Relaxed structures from a DFT study of these cases:
- a 2-atom Ag cluster on Ir(111)
- a single Ag adatom on Ir(111)
- a 3-atom Ag cluster on Ir(111)
- a 4-atom Ag cluster on Ir(111)
- a 5-atom Ag cluster on Ir(111)
- a 6-atom Ag cluster on Ir(111)

They can include metastable forms and reference structures, such as a clean host or a free molecule. Learned potentials proposed many of the starting structures, and made any amorphous part.

A slab (Ag3Ir64), relaxed in RPBE with the first 32 atoms held:
67
Lattice="10.9924 0 0 5.4962 9.5197 0 0 0 25.4431" pbc="T T F"
Ir 1.375 0.794 2.027
Ir 4.122 0.794 2.027
Ir 6.871 0.794 2.027
Ir 9.619 0.794 2.027
Ir 2.748 3.173 2.027
Ir 5.496 3.173 2.027
Ir 8.244 3.173 2.027
Ir 10.992 3.173 2.027
Ir 4.122 5.553 2.027
Ir 6.871 5.553 2.027
Ir 9.619 5.553 2.027
Ir 12.367 5.553 2.027
Ir 5.496 7.933 2.027
Ir 8.244 7.933 2.027
Ir 10.992 7.933 2.027
Ir 13.74 7.933 2.027
Ir 2.748 1.586 4.272
Ir 5.496 1.586 4.272
Ir 8.244 1.586 4.272
Ir 10.992 1.586 4.272
Ir 4.122 3.966 4.272
Ir 6.871 3.966 4.272
Ir 9.619 3.966 4.272
Ir 12.367 3.966 4.272
Ir 5.496 6.347 4.272
Ir 8.244 6.347 4.272
Ir 10.992 6.347 4.272
Ir 13.74 6.347 4.272
Ir 6.871 8.727 4.272
Ir 9.619 8.727 4.272
Ir 12.367 8.727 4.272
Ir 15.115 8.727 4.272
Ir -0.001 -0.001 6.474
Ir 2.748 0.001 6.473
Ir 5.497 -0.001 6.474
Ir 8.244 0.003 6.478
Ir 1.375 2.381 6.474
Ir 4.121 2.381 6.474
Ir 6.874 2.387 6.488
Ir 9.614 2.386 6.488
Ir 2.748 4.762 6.478
Ir 5.499 4.758 6.484
Ir 8.244 4.76 6.482
Ir 10.99 4.758 6.484
Ir 4.122 7.137 6.477
Ir 6.87 7.134 6.48
Ir 9.619 7.134 6.48
Ir 12.367 7.137 6.477
Ir 1.375 0.791 8.676
Ir 4.121 0.791 8.676
Ir 6.864 0.779 8.682
Ir 9.624 0.779 8.681
Ir 8.244 3.146 8.692
Ir 2.748 3.17 8.676
Ir 5.475 3.165 8.692
Ir 11.014 3.165 8.692
Ir 4.117 5.556 8.685
Ir 6.859 5.578 8.688
Ir 9.63 5.577 8.688
Ir 12.372 5.556 8.685
Ir 5.496 7.938 8.677
Ir 8.245 7.938 8.675
Ir 10.993 7.938 8.677
Ir 13.741 7.933 8.679
Ag 6.811 3.935 11.047
Ag 9.677 3.935 11.047
Ag 8.244 4.194 13.38

A slab (Ag3Ir64), relaxed in PBEsol with the first 32 atoms held:
67
Lattice="10.834 0 0 5.417 9.3825 0 0 0 25.0764" pbc="T T F"
Ir 1.355 0.782 1.998
Ir 4.063 0.782 1.998
Ir 6.772 0.782 1.998
Ir 9.48 0.782 1.998
Ir 2.708 3.127 1.998
Ir 5.417 3.127 1.998
Ir 8.125 3.127 1.998
Ir 10.834 3.127 1.998
Ir 4.063 5.473 1.998
Ir 6.772 5.473 1.998
Ir 9.48 5.473 1.998
Ir 12.188 5.473 1.998
Ir 5.417 7.819 1.998
Ir 8.125 7.819 1.998
Ir 10.834 7.819 1.998
Ir 13.542 7.819 1.998
Ir 2.708 1.564 4.21
Ir 5.417 1.564 4.21
Ir 8.125 1.564 4.21
Ir 10.834 1.564 4.21
Ir 4.063 3.909 4.21
Ir 6.772 3.909 4.21
Ir 9.48 3.909 4.21
Ir 12.189 3.909 4.21
Ir 5.417 6.255 4.21
Ir 8.125 6.255 4.21
Ir 10.834 6.255 4.21
Ir 13.542 6.255 4.21
Ir 6.772 8.601 4.21
Ir 9.48 8.601 4.21
Ir 12.188 8.601 4.21
Ir 14.897 8.601 4.21
Ir -0.001 -0.001 6.386
Ir 2.709 -0.001 6.384
Ir 5.418 -0.001 6.386
Ir 8.126 0.003 6.392
Ir 1.355 2.346 6.385
Ir 4.063 2.346 6.385
Ir 6.776 2.352 6.4
Ir 9.476 2.352 6.4
Ir 5.42 4.691 6.396
Ir 8.126 4.692 6.399
Ir 10.831 4.691 6.396
Ir 13.543 4.694 6.391
Ir 4.062 7.035 6.389
Ir 6.771 7.035 6.388
Ir 9.48 7.035 6.388
Ir 12.189 7.034 6.389
Ir 1.356 0.779 8.554
Ir 4.061 0.779 8.553
Ir 6.766 0.767 8.561
Ir 9.486 0.767 8.561
Ir 2.709 3.123 8.554
Ir 5.388 3.119 8.565
Ir 8.126 3.099 8.569
Ir 10.864 3.119 8.565
Ir 4.058 5.477 8.566
Ir 6.759 5.498 8.569
Ir 9.493 5.498 8.569
Ir 12.194 5.477 8.566
Ir 5.417 7.822 8.555
Ir 8.126 7.82 8.554
Ir 10.835 7.822 8.555
Ir 13.543 7.818 8.558
Ag 6.73 3.881 10.813
Ag 9.522 3.88 10.813
Ag 8.126 2.849 12.808

A slab (Ag4Ir64), relaxed in r2SCAN+rVV10 with the first 32 atoms held:
68
Lattice="10.8442 0 0 5.4221 9.3913 0 0 0 25.1" pbc="T T F"
Ir 1.356 0.783 2
Ir 4.067 0.783 2
Ir 6.778 0.783 2
Ir 9.489 0.783 2
Ir 2.711 3.13 2
Ir 5.422 3.13 2
Ir 8.133 3.13 2
Ir 10.844 3.13 2
Ir 4.067 5.478 2
Ir 6.778 5.478 2
Ir 9.489 5.478 2
Ir 12.2 5.478 2
Ir 5.422 7.826 2
Ir 8.133 7.826 2
Ir 10.844 7.826 2
Ir 13.555 7.826 2
Ir 2.711 1.565 4.214
Ir 5.422 1.565 4.214
Ir 8.133 1.565 4.214
Ir 10.844 1.565 4.214
Ir 4.067 3.913 4.214
Ir 6.778 3.913 4.214
Ir 9.489 3.913 4.214
Ir 12.2 3.913 4.214
Ir 5.422 6.261 4.214
Ir 8.133 6.261 4.214
Ir 10.844 6.261 4.214
Ir 13.555 6.261 4.214
Ir 6.778 8.609 4.214
Ir 9.489 8.609 4.214
Ir 12.2 8.609 4.214
Ir 14.911 8.609 4.214
Ir 2.712 0 6.386
Ir 5.425 0.004 6.398
Ir 8.127 0.009 6.409
Ir 4.071 2.348 6.398
Ir 6.784 2.352 6.417
Ir 9.482 2.351 6.41
Ir 12.198 2.351 6.39
Ir 2.711 4.696 6.398
Ir 5.427 4.686 6.409
Ir 8.132 4.688 6.41
Ir 10.84 4.693 6.402
Ir 6.776 7.043 6.385
Ir 9.491 7.04 6.39
Ir 12.2 7.043 6.398
Ir 14.907 7.041 6.392
Ir 5.421 9.39 6.385
Ir 6.776 0.735 8.582
Ir 1.355 0.778 8.559
Ir 4.033 0.763 8.567
Ir 9.518 0.752 8.575
Ir 2.704 3.13 8.57
Ir 8.149 3.139 8.579
Ir 10.886 3.12 8.576
Ir 5.38 3.153 8.582
Ir 4.058 5.49 8.575
Ir 6.766 5.519 8.575
Ir 9.5 5.519 8.576
Ir 12.205 5.481 8.577
Ir 5.423 7.827 8.562
Ir 8.129 7.828 8.559
Ir 10.84 7.82 8.57
Ir 13.56 7.812 8.575
Ag 5.343 1.52 10.835
Ag 9.58 3.966 10.844
Ag 8.175 1.508 10.869
Ag 6.749 3.979 10.869

A slab (Ag4Ir64), relaxed in r2SCAN+rVV10 with the first 32 atoms held:
68
Lattice="10.8442 0 0 5.4221 9.3913 0 0 0 25.1" pbc="T T F"
Ir 1.356 0.783 2
Ir 4.067 0.783 2
Ir 6.778 0.783 2
Ir 9.489 0.783 2
Ir 2.711 3.13 2
Ir 5.422 3.13 2
Ir 8.133 3.13 2
Ir 10.844 3.13 2
Ir 4.067 5.478 2
Ir 6.778 5.478 2
Ir 9.489 5.478 2
Ir 12.2 5.478 2
Ir 5.422 7.826 2
Ir 8.133 7.826 2
Ir 10.844 7.826 2
Ir 13.555 7.826 2
Ir 2.711 1.565 4.214
Ir 5.422 1.565 4.214
Ir 8.133 1.565 4.214
Ir 10.844 1.565 4.214
Ir 4.067 3.913 4.214
Ir 6.778 3.913 4.214
Ir 9.489 3.913 4.214
Ir 12.2 3.913 4.214
Ir 5.422 6.261 4.214
Ir 8.133 6.261 4.214
Ir 10.844 6.261 4.214
Ir 13.555 6.261 4.214
Ir 6.778 8.609 4.214
Ir 9.489 8.609 4.214
Ir 12.2 8.609 4.214
Ir 14.911 8.609 4.214
Ir 2.708 0.004 6.402
Ir 10.844 0.004 6.402
Ir 1.354 2.347 6.4
Ir 4.06 2.346 6.402
Ir 6.776 2.349 6.394
Ir 9.492 2.346 6.402
Ir 5.418 4.694 6.396
Ir 8.134 4.694 6.396
Ir 10.846 4.691 6.402
Ir 13.55 4.691 6.402
Ir 4.067 7.042 6.394
Ir 6.776 7.045 6.396
Ir 9.486 7.042 6.394
Ir 12.198 7.045 6.391
Ir 10.844 9.39 6.392
Ir 13.552 9.39 6.392
Ir 1.356 0.745 8.57
Ir 4.09 0.769 8.578
Ir 6.779 0.782 8.565
Ir 9.466 0.77 8.579
Ir 2.744 3.15 8.57
Ir 5.433 3.132 8.573
Ir 8.123 3.132 8.573
Ir 10.812 3.15 8.57
Ir 4.074 5.487 8.573
Ir 6.778 5.479 8.568
Ir 9.482 5.487 8.573
Ir 12.2 5.506 8.578
Ir 5.419 7.816 8.573
Ir 8.138 7.816 8.573
Ir 10.846 7.827 8.565
Ir 13.555 7.827 8.565
Ag 2.79 1.52 10.858
Ag 10.766 1.52 10.858
Ag 12.199 4.004 10.858
Ag 1.356 2.348 13.011

A slab (Ag4Ir64), relaxed in r2SCAN+rVV10 with the first 32 atoms held:
68
Lattice="10.8442 0 0 5.4221 9.3913 0 0 0 25.1" pbc="T T F"
Ir 1.356 0.783 2
Ir 4.067 0.783 2
Ir 6.778 0.783 2
Ir 9.489 0.783 2
Ir 2.711 3.13 2
Ir 5.422 3.13 2
Ir 8.133 3.13 2
Ir 10.844 3.13 2
Ir 4.067 5.478 2
Ir 6.778 5.478 2
Ir 9.489 5.478 2
Ir 12.2 5.478 2
Ir 5.422 7.826 2
Ir 8.133 7.826 2
Ir 10.844 7.826 2
Ir 13.555 7.826 2
Ir 2.711 1.565 4.214
Ir 5.422 1.565 4.214
Ir 8.133 1.565 4.214
Ir 10.844 1.565 4.214
Ir 4.067 3.913 4.214
Ir 6.778 3.913 4.214
Ir 9.489 3.913 4.214
Ir 12.2 3.913 4.214
Ir 5.422 6.261 4.214
Ir 8.133 6.261 4.214
Ir 10.844 6.261 4.214
Ir 13.555 6.261 4.214
Ir 6.778 8.609 4.214
Ir 9.489 8.609 4.214
Ir 12.2 8.609 4.214
Ir 14.911 8.609 4.214
Ir 2.711 0 6.392
Ir 8.133 0.004 6.404
Ir 4.066 2.35 6.392
Ir 6.78 2.349 6.405
Ir 9.485 2.349 6.405
Ir 12.199 2.349 6.392
Ir 5.425 4.693 6.404
Ir 8.133 4.692 6.405
Ir 10.84 4.693 6.404
Ir 13.555 4.699 6.397
Ir 6.776 7.042 6.392
Ir 9.49 7.042 6.392
Ir 12.202 7.042 6.397
Ir 14.907 7.042 6.397
Ir 10.846 9.39 6.392
Ir 16.264 9.39 6.392
Ir 1.358 0.78 8.563
Ir 4.064 0.781 8.563
Ir 6.755 0.757 8.579
Ir 9.511 0.757 8.579
Ir 2.711 3.127 8.565
Ir 5.389 3.124 8.579
Ir 8.133 3.13 8.557
Ir 10.877 3.123 8.579
Ir 4.061 5.481 8.577
Ir 6.767 5.51 8.579
Ir 9.499 5.51 8.579
Ir 12.204 5.481 8.577
Ir 5.425 7.827 8.565
Ir 8.133 7.83 8.563
Ir 10.841 7.828 8.565
Ir 13.555 7.82 8.577
Ag 8.132 1.482 10.863
Ag 6.706 3.955 10.863
Ag 9.561 3.953 10.863
Ag 8.133 3.13 13.03

A slab (Ag4Ir64), relaxed in RPBE with the first 32 atoms held:
68
Lattice="10.9924 0 0 5.4962 9.5197 0 0 0 25.4431" pbc="T T F"
Ir 1.375 0.794 2.027
Ir 4.122 0.794 2.027
Ir 6.871 0.794 2.027
Ir 9.619 0.794 2.027
Ir 2.748 3.173 2.027
Ir 5.496 3.173 2.027
Ir 8.244 3.173 2.027
Ir 10.992 3.173 2.027
Ir 4.122 5.553 2.027
Ir 6.871 5.553 2.027
Ir 9.619 5.553 2.027
Ir 12.367 5.553 2.027
Ir 5.496 7.933 2.027
Ir 8.244 7.933 2.027
Ir 10.992 7.933 2.027
Ir 13.74 7.933 2.027
Ir 2.748 1.586 4.272
Ir 5.496 1.586 4.272
Ir 8.244 1.586 4.272
Ir 10.992 1.586 4.272
Ir 4.122 3.966 4.272
Ir 6.871 3.966 4.272
Ir 9.619 3.966 4.272
Ir 12.367 3.966 4.272
Ir 5.496 6.347 4.272
Ir 8.244 6.347 4.272
Ir 10.992 6.347 4.272
Ir 13.74 6.347 4.272
Ir 6.871 8.727 4.272
Ir 9.619 8.727 4.272
Ir 12.367 8.727 4.272
Ir 15.115 8.727 4.272
Ir 2.75 0.001 6.468
Ir 5.501 0.005 6.483
Ir 8.237 0.011 6.495
Ir 10.99 0 6.469
Ir 4.129 2.381 6.483
Ir 6.879 2.385 6.508
Ir 9.61 2.384 6.497
Ir 12.364 2.384 6.474
Ir 5.502 4.748 6.495
Ir 2.748 4.76 6.48
Ir 8.244 4.75 6.497
Ir 10.988 4.757 6.485
Ir 6.869 7.138 6.469
Ir 9.621 7.136 6.474
Ir 12.367 7.14 6.48
Ir 15.111 7.138 6.474
Ir 6.867 0.745 8.702
Ir 1.373 0.788 8.669
Ir 4.087 0.773 8.678
Ir 9.647 0.761 8.687
Ir 2.74 3.174 8.68
Ir 5.453 3.194 8.702
Ir 8.264 3.185 8.706
Ir 11.035 3.164 8.688
Ir 4.112 5.566 8.685
Ir 6.857 5.594 8.687
Ir 9.632 5.595 8.688
Ir 12.373 5.557 8.688
Ir 5.498 7.934 8.673
Ir 8.239 7.935 8.669
Ir 10.989 7.926 8.68
Ir 13.746 7.918 8.686
Ag 5.382 1.521 11.027
Ag 9.745 4.04 11.036
Ag 8.293 1.513 11.059
Ag 6.831 4.046 11.058

A slab (Ag4Ir64), relaxed in PBEsol with the first 32 atoms held:
68
Lattice="10.834 0 0 5.417 9.3825 0 0 0 25.0764" pbc="T T F"
Ir 1.355 0.782 1.998
Ir 4.063 0.782 1.998
Ir 6.772 0.782 1.998
Ir 9.48 0.782 1.998
Ir 2.708 3.127 1.998
Ir 5.417 3.127 1.998
Ir 8.125 3.127 1.998
Ir 10.834 3.127 1.998
Ir 4.063 5.473 1.998
Ir 6.772 5.473 1.998
Ir 9.48 5.473 1.998
Ir 12.188 5.473 1.998
Ir 5.417 7.819 1.998
Ir 8.125 7.819 1.998
Ir 10.834 7.819 1.998
Ir 13.542 7.819 1.998
Ir 2.708 1.564 4.21
Ir 5.417 1.564 4.21
Ir 8.125 1.564 4.21
Ir 10.834 1.564 4.21
Ir 4.063 3.909 4.21
Ir 6.772 3.909 4.21
Ir 9.48 3.909 4.21
Ir 12.189 3.909 4.21
Ir 5.417 6.255 4.21
Ir 8.125 6.255 4.21
Ir 10.834 6.255 4.21
Ir 13.542 6.255 4.21
Ir 6.772 8.601 4.21
Ir 9.48 8.601 4.21
Ir 12.188 8.601 4.21
Ir 14.897 8.601 4.21
Ir -0.001 -0.001 6.381
Ir 2.71 0.001 6.381
Ir 5.42 0.004 6.394
Ir 8.121 0.008 6.405
Ir 4.067 2.346 6.394
Ir 6.777 2.349 6.414
Ir 9.474 2.348 6.406
Ir 12.187 2.349 6.386
Ir 2.708 4.692 6.394
Ir 5.422 4.683 6.405
Ir 8.125 4.685 6.406
Ir 10.83 4.689 6.398
Ir 6.77 7.037 6.381
Ir 9.482 7.034 6.386
Ir 12.189 7.036 6.394
Ir 14.893 7.035 6.388
Ir 1.354 0.777 8.549
Ir 8.121 7.821 8.549
Ir 6.77 0.732 8.573
Ir 4.029 0.762 8.56
Ir 9.509 0.751 8.568
Ir 2.701 3.127 8.56
Ir 8.141 3.136 8.567
Ir 10.876 3.118 8.568
Ir 5.373 3.151 8.573
Ir 4.053 5.485 8.565
Ir 6.759 5.514 8.568
Ir 9.492 5.514 8.568
Ir 12.194 5.476 8.567
Ir 5.418 7.82 8.552
Ir 10.83 7.812 8.56
Ir 13.548 7.804 8.565
Ag 5.351 1.526 10.804
Ag 8.162 1.514 10.838
Ag 6.747 3.966 10.838
Ag 9.556 3.953 10.812

A slab (Ag4Ir64), relaxed in RPBE with the first 32 atoms held:
68
Lattice="10.9924 0 0 5.4962 9.5197 0 0 0 25.4431" pbc="T T F"
Ir 1.375 0.794 2.027
Ir 4.122 0.794 2.027
Ir 6.871 0.794 2.027
Ir 9.619 0.794 2.027
Ir 2.748 3.173 2.027
Ir 5.496 3.173 2.027
Ir 8.244 3.173 2.027
Ir 10.992 3.173 2.027
Ir 4.122 5.553 2.027
Ir 6.871 5.553 2.027
Ir 9.619 5.553 2.027
Ir 12.367 5.553 2.027
Ir 5.496 7.933 2.027
Ir 8.244 7.933 2.027
Ir 10.992 7.933 2.027
Ir 13.74 7.933 2.027
Ir 2.748 1.586 4.272
Ir 5.496 1.586 4.272
Ir 8.244 1.586 4.272
Ir 10.992 1.586 4.272
Ir 4.122 3.966 4.272
Ir 6.871 3.966 4.272
Ir 9.619 3.966 4.272
Ir 12.367 3.966 4.272
Ir 5.496 6.347 4.272
Ir 8.244 6.347 4.272
Ir 10.992 6.347 4.272
Ir 13.74 6.347 4.272
Ir 6.871 8.727 4.272
Ir 9.619 8.727 4.272
Ir 12.367 8.727 4.272
Ir 15.115 8.727 4.272
Ir 0.004 0.007 6.488
Ir 2.746 0.007 6.488
Ir 5.497 0.001 6.476
Ir 8.245 0 6.476
Ir 1.375 2.38 6.487
Ir 4.116 2.38 6.488
Ir 6.871 2.382 6.476
Ir 9.626 2.38 6.488
Ir 2.745 4.754 6.488
Ir 5.494 4.759 6.479
Ir 8.248 4.759 6.479
Ir 10.997 4.754 6.488
Ir 4.125 7.139 6.476
Ir 6.871 7.143 6.479
Ir 9.617 7.139 6.476
Ir 12.367 7.14 6.476
Ir 1.374 0.755 8.69
Ir 4.145 0.78 8.694
Ir 6.87 0.792 8.676
Ir 9.596 0.78 8.694
Ir 2.781 3.192 8.69
Ir 5.509 3.175 8.684
Ir 8.231 3.175 8.683
Ir 10.96 3.192 8.69
Ir 4.13 5.563 8.684
Ir 6.87 5.553 8.679
Ir 9.61 5.563 8.683
Ir 12.366 5.579 8.694
Ir 5.492 7.92 8.683
Ir 8.248 7.921 8.683
Ir 10.993 7.934 8.676
Ir 13.739 7.934 8.676
Ag 2.84 1.534 11.056
Ag 10.9 1.533 11.056
Ag 12.366 4.074 11.057
Ag 1.373 2.378 13.312

A slab (Ag4Ir64), relaxed in PBEsol with the first 32 atoms held:
68
Lattice="10.834 0 0 5.417 9.3825 0 0 0 25.0764" pbc="T T F"
Ir 1.355 0.782 1.998
Ir 4.063 0.782 1.998
Ir 6.772 0.782 1.998
Ir 9.48 0.782 1.998
Ir 2.708 3.127 1.998
Ir 5.417 3.127 1.998
Ir 8.125 3.127 1.998
Ir 10.834 3.127 1.998
Ir 4.063 5.473 1.998
Ir 6.772 5.473 1.998
Ir 9.48 5.473 1.998
Ir 12.188 5.473 1.998
Ir 5.417 7.819 1.998
Ir 8.125 7.819 1.998
Ir 10.834 7.819 1.998
Ir 13.542 7.819 1.998
Ir 2.708 1.564 4.21
Ir 5.417 1.564 4.21
Ir 8.125 1.564 4.21
Ir 10.834 1.564 4.21
Ir 4.063 3.909 4.21
Ir 6.772 3.909 4.21
Ir 9.48 3.909 4.21
Ir 12.189 3.909 4.21
Ir 5.417 6.255 4.21
Ir 8.125 6.255 4.21
Ir 10.834 6.255 4.21
Ir 13.542 6.255 4.21
Ir 6.772 8.601 4.21
Ir 9.48 8.601 4.21
Ir 12.188 8.601 4.21
Ir 14.897 8.601 4.21
Ir 2.707 0.005 6.399
Ir 5.418 0 6.388
Ir 8.125 0 6.388
Ir 10.836 0.005 6.399
Ir 1.355 2.346 6.399
Ir 4.058 2.345 6.399
Ir 6.772 2.348 6.389
Ir 9.485 2.345 6.399
Ir 2.705 4.688 6.399
Ir 5.415 4.69 6.392
Ir 8.128 4.69 6.392
Ir 10.838 4.688 6.399
Ir 4.065 7.036 6.389
Ir 6.772 7.039 6.392
Ir 9.478 7.036 6.389
Ir 12.189 7.037 6.388
Ir 1.354 0.743 8.562
Ir 4.085 0.768 8.573
Ir 6.771 0.78 8.554
Ir 9.456 0.768 8.572
Ir 2.742 3.147 8.562
Ir 5.429 3.129 8.563
Ir 8.113 3.129 8.563
Ir 10.8 3.146 8.562
Ir 4.07 5.482 8.563
Ir 6.771 5.473 8.559
Ir 9.471 5.482 8.563
Ir 12.188 5.499 8.573
Ir 5.412 7.807 8.563
Ir 8.129 7.807 8.563
Ir 10.834 7.819 8.554
Ir 13.541 7.819 8.554
Ag 2.776 1.524 10.829
Ag 10.765 1.524 10.829
Ag 12.187 3.987 10.829
Ag 1.353 2.345 12.976

A slab (Ag5Ir64), relaxed in r2SCAN+rVV10 with the first 32 atoms held:
69
Lattice="10.8442 0 0 5.4221 9.3913 0 0 0 25.1" pbc="T T F"
Ir 1.356 0.783 2
Ir 4.067 0.783 2
Ir 6.778 0.783 2
Ir 9.489 0.783 2
Ir 2.711 3.13 2
Ir 5.422 3.13 2
Ir 8.133 3.13 2
Ir 10.844 3.13 2
Ir 4.067 5.478 2
Ir 6.778 5.478 2
Ir 9.489 5.478 2
Ir 12.2 5.478 2
Ir 5.422 7.826 2
Ir 8.133 7.826 2
Ir 10.844 7.826 2
Ir 13.555 7.826 2
Ir 2.711 1.565 4.214
Ir 5.422 1.565 4.214
Ir 8.133 1.565 4.214
Ir 10.844 1.565 4.214
Ir 4.067 3.913 4.214
Ir 6.778 3.913 4.214
Ir 9.489 3.913 4.214
Ir 12.2 3.913 4.214
Ir 5.422 6.261 4.214
Ir 8.133 6.261 4.214
Ir 10.844 6.261 4.214
Ir 13.555 6.261 4.214
Ir 6.778 8.609 4.214
Ir 9.489 8.609 4.214
Ir 12.2 8.609 4.214
Ir 14.911 8.609 4.214
Ir 0.002 0 6.385
Ir 8.129 0 6.386
Ir 6.775 2.349 6.393
Ir 9.487 2.347 6.383
Ir 12.199 2.349 6.393
Ir 4.065 2.36 6.417
Ir 2.715 4.697 6.414
Ir 5.415 4.697 6.414
Ir 8.128 4.696 6.397
Ir 10.846 4.696 6.397
Ir 4.065 7.037 6.407
Ir 6.771 7.034 6.409
Ir 9.487 7.04 6.401
Ir 12.202 7.034 6.409
Ir 8.134 9.39 6.395
Ir 10.841 9.39 6.395
Ir 1.355 0.776 8.569
Ir 4.068 0.766 8.574
Ir 6.781 0.776 8.569
Ir 9.49 0.781 8.557
Ir 2.707 3.088 8.585
Ir 5.429 3.088 8.585
Ir 8.162 3.11 8.562
Ir 10.819 3.11 8.563
Ir 4.067 5.496 8.574
Ir 6.819 5.5 8.581
Ir 9.49 5.482 8.578
Ir 12.161 5.5 8.581
Ir 8.142 7.838 8.575
Ir 10.838 7.838 8.576
Ir 5.432 7.867 8.577
Ir 13.547 7.867 8.576
Ag 6.879 3.877 10.838
Ag 12.102 3.876 10.838
Ag 4.069 3.861 10.906
Ag 5.479 6.335 10.873
Ag 13.502 6.334 10.873

A slab (Ag5Ir64), relaxed in r2SCAN+rVV10 with the first 32 atoms held:
69
Lattice="10.8442 0 0 5.4221 9.3913 0 0 0 25.1" pbc="T T F"
Ir 1.356 0.783 2
Ir 4.067 0.783 2
Ir 6.778 0.783 2
Ir 9.489 0.783 2
Ir 2.711 3.13 2
Ir 5.422 3.13 2
Ir 8.133 3.13 2
Ir 10.844 3.13 2
Ir 4.067 5.478 2
Ir 6.778 5.478 2
Ir 9.489 5.478 2
Ir 12.2 5.478 2
Ir 5.422 7.826 2
Ir 8.133 7.826 2
Ir 10.844 7.826 2
Ir 13.555 7.826 2
Ir 2.711 1.565 4.214
Ir 5.422 1.565 4.214
Ir 8.133 1.565 4.214
Ir 10.844 1.565 4.214
Ir 4.067 3.913 4.214
Ir 6.778 3.913 4.214
Ir 9.489 3.913 4.214
Ir 12.2 3.913 4.214
Ir 5.422 6.261 4.214
Ir 8.133 6.261 4.214
Ir 10.844 6.261 4.214
Ir 13.555 6.261 4.214
Ir 6.778 8.609 4.214
Ir 9.489 8.609 4.214
Ir 12.2 8.609 4.214
Ir 14.911 8.609 4.214
Ir 2.71 0.003 6.397
Ir 5.426 0.001 6.404
Ir 1.355 2.345 6.402
Ir 4.068 2.346 6.397
Ir 6.778 2.344 6.404
Ir 9.486 2.349 6.391
Ir 2.713 4.698 6.402
Ir 5.419 4.695 6.397
Ir 8.13 4.696 6.397
Ir 10.849 4.692 6.397
Ir 4.068 7.048 6.407
Ir 6.777 7.044 6.393
Ir 9.487 7.046 6.397
Ir 12.197 7.045 6.391
Ir 5.419 9.388 6.407
Ir 13.557 9.39 6.405
Ir 9.502 0.8 8.543
Ir 13.547 7.806 8.543
Ir 1.38 0.79 8.588
Ir 4.058 0.786 8.574
Ir 6.749 0.8 8.589
Ir 2.712 3.13 8.571
Ir 5.415 3.136 8.574
Ir 10.849 3.143 8.576
Ir 8.131 3.158 8.583
Ir 4.072 5.454 8.588
Ir 6.784 5.474 8.568
Ir 9.489 5.478 8.567
Ir 12.191 5.468 8.576
Ir 5.449 7.811 8.589
Ir 8.14 7.823 8.568
Ir 10.819 7.814 8.583
Ag 10.783 0.115 10.874
Ag 8.247 1.58 10.857
Ag 14.779 7.038 10.874
Ag 12.244 8.502 10.857
Ag 14.216 9.01 12.719

A slab (Ag5Ir64), relaxed in RPBE with the first 32 atoms held:
69
Lattice="10.9924 0 0 5.4962 9.5197 0 0 0 25.4431" pbc="T T F"
Ir 1.375 0.794 2.027
Ir 4.122 0.794 2.027
Ir 6.871 0.794 2.027
Ir 9.619 0.794 2.027
Ir 2.748 3.173 2.027
Ir 5.496 3.173 2.027
Ir 8.244 3.173 2.027
Ir 10.992 3.173 2.027
Ir 4.122 5.553 2.027
Ir 6.871 5.553 2.027
Ir 9.619 5.553 2.027
Ir 12.367 5.553 2.027
Ir 5.496 7.933 2.027
Ir 8.244 7.933 2.027
Ir 10.992 7.933 2.027
Ir 13.74 7.933 2.027
Ir 2.748 1.586 4.272
Ir 5.496 1.586 4.272
Ir 8.244 1.586 4.272
Ir 10.992 1.586 4.272
Ir 4.122 3.966 4.272
Ir 6.871 3.966 4.272
Ir 9.619 3.966 4.272
Ir 12.367 3.966 4.272
Ir 5.496 6.347 4.272
Ir 8.244 6.347 4.272
Ir 10.992 6.347 4.272
Ir 13.74 6.347 4.272
Ir 6.871 8.727 4.272
Ir 9.619 8.727 4.272
Ir 12.367 8.727 4.272
Ir 15.115 8.727 4.272
Ir 0.003 0 6.469
Ir 2.751 0 6.477
Ir 5.495 0 6.477
Ir 8.242 0 6.469
Ir 1.377 2.384 6.477
Ir 4.123 2.397 6.505
Ir 6.868 2.384 6.477
Ir 9.619 2.382 6.467
Ir 2.757 4.764 6.503
Ir 5.489 4.764 6.503
Ir 8.239 4.762 6.482
Ir 10.999 4.762 6.482
Ir 4.123 7.131 6.494
Ir 6.866 7.129 6.494
Ir 9.619 7.138 6.483
Ir 12.372 7.129 6.494
Ir 1.372 0.784 8.678
Ir 4.121 0.773 8.685
Ir 6.871 0.784 8.678
Ir 9.618 0.79 8.668
Ir 2.74 3.128 8.704
Ir 5.503 3.128 8.704
Ir 8.271 3.15 8.673
Ir 10.964 3.15 8.672
Ir 4.122 5.575 8.698
Ir 6.912 5.574 8.7
Ir 9.618 5.558 8.686
Ir 12.323 5.574 8.7
Ir 8.253 7.946 8.687
Ir 10.982 7.945 8.687
Ir 5.506 7.974 8.688
Ir 13.729 7.974 8.688
Ag 7.005 3.909 11.03
Ag 12.231 3.909 11.03
Ag 4.122 3.901 11.096
Ag 5.575 6.44 11.064
Ag 13.661 6.44 11.064
